Relaxed surfaces of Sc7IrBr12 (R-3)

Miller indices refer to the conventional cell with roughly a = 13.8 Å, c = 9.6 Å. A slab's termination, or an adsorbate's site, needn't be the most stable one. Unless it was free, the lattice is the bulk crystal's, which may come from another functional.

A (11-20) slab (24 Br, 2 Ir and 14 Sc atoms), relaxed in r2SCAN:
40
Lattice="8.7365 0 0 3.6059 9.028 0 0 0 29.578" pbc="T T F"
Br 2.738 4.153 7.538
Br 7.99 5.599 8.553
Br 8.844 1.682 9.135
Sc 10.515 5.956 9.296
Br 4.386 7.006 9.662
Sc 2.638 2.759 9.815
Br 5.362 3.162 10.225
Sc 8.14 3.992 10.726
Br 9.829 8.346 10.657
Sc 0.017 0.004 11.225
Ir 10.536 4.523 11.324
Br 2.561 0.685 11.709
Sc 4.198 5.084 11.832
Br 6.955 5.836 12.359
Br 7.934 2.006 12.785
Sc 9.693 6.378 12.78
Sc 1.786 2.995 13.311
Br 3.577 7.377 13.319
Br 4.389 3.39 14.063
Br 8.853 8.58 14.451
Br 9.66 4.963 15.127
Br 1.782 1.124 15.515
Sc 4.385 1.519 16.267
Br 6.2 6.165 16.259
Br 6.974 2.508 16.793
Sc 8.82 7.164 16.798
Br 11.558 7.706 17.219
Sc 5.579 8.459 17.746
Br 3.611 3.829 17.869
Ir 7.977 9.019 18.253
Sc 6.155 4.51 18.353
Sc 6.768 0.522 18.852
Br 8.684 5.197 18.921
Br 0.81 1.352 19.353
Sc 3.533 1.755 19.763
Br 5.391 6.536 19.916
Sc 7.998 7.586 20.282
Br 6.064 2.832 20.443
Br 10.523 7.943 21.025
Br 3.433 0.361 22.04

A (11-20) slab with CO added as an adsorbate (24 Br, 1 C, 2 Ir, 1 O and 14 Sc atoms), relaxed in r2SCAN with the first 31 atoms held:
42
Lattice="8.7365 0 0 3.6059 9.028 0 0 0 29.578" pbc="T T F"
Br 2.738 4.153 6.288
Br 7.99 5.599 7.303
Br 8.844 1.682 7.885
Sc 10.515 5.956 8.046
Br 4.386 7.006 8.412
Sc 2.638 2.759 8.565
Br 5.362 3.162 8.975
Br 9.829 8.346 9.407
Sc 8.14 3.992 9.476
Sc 0.017 0.004 9.975
Ir 10.536 4.523 10.074
Br 2.561 0.685 10.459
Sc 4.198 5.084 10.582
Br 6.955 5.836 11.109
Br 7.934 2.006 11.535
Sc 9.693 6.378 11.53
Sc 1.786 2.995 12.061
Br 3.577 7.377 12.069
Br 4.389 3.39 12.813
Br 8.853 8.58 13.201
Br 9.66 4.963 13.877
Br 1.782 1.124 14.265
Sc 4.385 1.519 15.017
Br 6.2 6.165 15.009
Br 6.974 2.508 15.543
Sc 8.82 7.164 15.548
Br 11.558 7.706 15.969
Sc 5.579 8.459 16.496
Br 3.611 3.829 16.619
Ir 7.977 9.019 17.003
Sc 6.155 4.51 17.103
Sc 6.763 0.524 17.607
Br 8.691 5.195 17.666
Br 0.79 1.313 18.085
Sc 3.52 1.788 18.566
Br 5.391 6.527 18.666
Sc 8.001 7.583 19.031
Br 6.11 2.823 19.185
Br 10.528 7.932 19.764
C 2.694 3.497 20.031
Br 3.432 0.273 20.818
O 2.288 4.262 20.757

A (11-20) slab with CO added as an adsorbate (24 Br, 1 C, 2 Ir, 1 O and 14 Sc atoms), relaxed in r2SCAN with the first 31 atoms held:
42
Lattice="8.7365 0 0 3.6059 9.028 0 0 0 29.578" pbc="T T F"
Br 2.738 4.153 6.288
Br 7.99 5.599 7.303
Br 8.844 1.682 7.885
Sc 10.515 5.956 8.046
Br 4.386 7.006 8.412
Sc 2.638 2.759 8.565
Br 5.362 3.162 8.975
Br 9.829 8.346 9.407
Sc 8.14 3.992 9.476
Sc 0.017 0.004 9.975
Ir 10.536 4.523 10.074
Br 2.561 0.685 10.459
Sc 4.198 5.084 10.582
Br 6.955 5.836 11.109
Br 7.934 2.006 11.535
Sc 9.693 6.378 11.53
Sc 1.786 2.995 12.061
Br 3.577 7.377 12.069
Br 4.389 3.39 12.813
Br 8.853 8.58 13.201
Br 9.66 4.963 13.877
Br 1.782 1.124 14.265
Sc 4.385 1.519 15.017
Br 6.2 6.165 15.009
Br 6.974 2.508 15.543
Sc 8.82 7.164 15.548
Br 11.558 7.706 15.969
Sc 5.579 8.459 16.496
Br 3.611 3.829 16.619
Ir 7.977 9.019 17.003
Sc 6.155 4.51 17.103
Sc 6.767 0.522 17.605
Br 8.686 5.197 17.635
Br 0.814 1.361 18.084
Sc 3.534 1.754 18.509
Br 5.363 6.546 18.631
Sc 7.994 7.563 19.079
Br 6.067 2.844 19.196
Br 10.56 7.992 19.774
Br 3.41 0.429 20.796
C 7.975 6.155 21.035
O 7.995 5.536 21.979
